Relaxed crystal structures

BaY2O4 (Pnma), relaxed in HSE06:
{"group": "Pnma", "cell": {"a": 10.392, "b": 3.445, "c": 12.102}, "sites": [["Ba", "4c", 0.2465, 0.25, 0.1487], ["Y", "4c", 0.0781, 0.25, 0.8911], ["Y", "4c", 0.073, 0.25, 0.3886], ["O", "4c", 0.0713, 0.25, 0.574], ["O", "4c", 0.2909, 0.25, 0.8406], ["O", "4c", 0.3843, 0.25, 0.5186], ["O", "4c", 0.4811, 0.25, 0.2833]]}

BaLaAlO4 (Pnma), relaxed in HSE06:
{"group": "Pnma", "cell": {"a": 7.626, "b": 3.751, "c": 13.292}, "sites": [["Ba", "4c", 0.1251, 0.25, 0.6021], ["La", "4c", 0.1056, 0.25, 0.8869], ["Al", "4c", 0.1353, 0.25, 0.2622], ["O", "4c", 0.386, 0.25, 0.2483], ["O", "4c", 0.8652, 0.25, 0.7534], ["O", "4c", 0.1559, 0.25, 0.4015], ["O", "4c", 0.1045, 0.25, 0.0756]]}

BaCaHfO4 (Pnma), relaxed in HSE06:
{"group": "Pnma", "cell": {"a": 8.399, "b": 4.083, "c": 12.824}, "sites": [["Ba", "4c", 0.1315, 0.25, 0.5992], ["Ca", "4c", 0.079, 0.25, 0.9006], ["Hf", "4c", 0.1189, 0.25, 0.2522], ["O", "4c", 0.36, 0.25, 0.2622], ["O", "4c", 0.8961, 0.25, 0.7633], ["O", "4c", 0.0838, 0.25, 0.4058], ["O", "4c", 0.0998, 0.25, 0.0787]]}

BaSrZrO4 (Pnma), relaxed in HSE06:
{"group": "Pnma", "cell": {"a": 8.285, "b": 4.144, "c": 13.116}, "sites": [["Ba", "4c", 0.1295, 0.25, 0.6007], ["Sr", "4c", 0.1167, 0.25, 0.8981], ["Zr", "4c", 0.1253, 0.25, 0.2495], ["O", "4c", 0.375, 0.25, 0.2414], ["O", "4c", 0.8777, 0.25, 0.7544], ["O", "4c", 0.1432, 0.25, 0.4076], ["O", "4c", 0.1095, 0.25, 0.0866]]}

BaLaScO4 (Pnma), relaxed in HSE06:
{"group": "Pnma", "cell": {"a": 8.203, "b": 4.033, "c": 13.003}, "sites": [["Ba", "4c", 0.1251, 0.25, 0.6042], ["La", "4c", 0.1056, 0.25, 0.8935], ["Sc", "4c", 0.1333, 0.25, 0.2543], ["O", "4c", 0.3818, 0.25, 0.2346], ["O", "4c", 0.8749, 0.25, 0.7633], ["O", "4c", 0.1779, 0.25, 0.4104], ["O", "4c", 0.0858, 0.25, 0.0738]]}

BaSm2O4 (Pnma), relaxed in HSE06:
{"group": "Pnma", "cell": {"a": 10.558, "b": 3.545, "c": 12.355}, "sites": [["Ba", "4c", 0.2477, 0.25, 0.1475], ["Sm", "4c", 0.0771, 0.25, 0.889], ["Sm", "4c", 0.0765, 0.25, 0.3883], ["O", "4c", 0.0717, 0.25, 0.5754], ["O", "4c", 0.2896, 0.25, 0.8338], ["O", "4c", 0.3802, 0.25, 0.5192], ["O", "4c", 0.4828, 0.25, 0.2829]]}
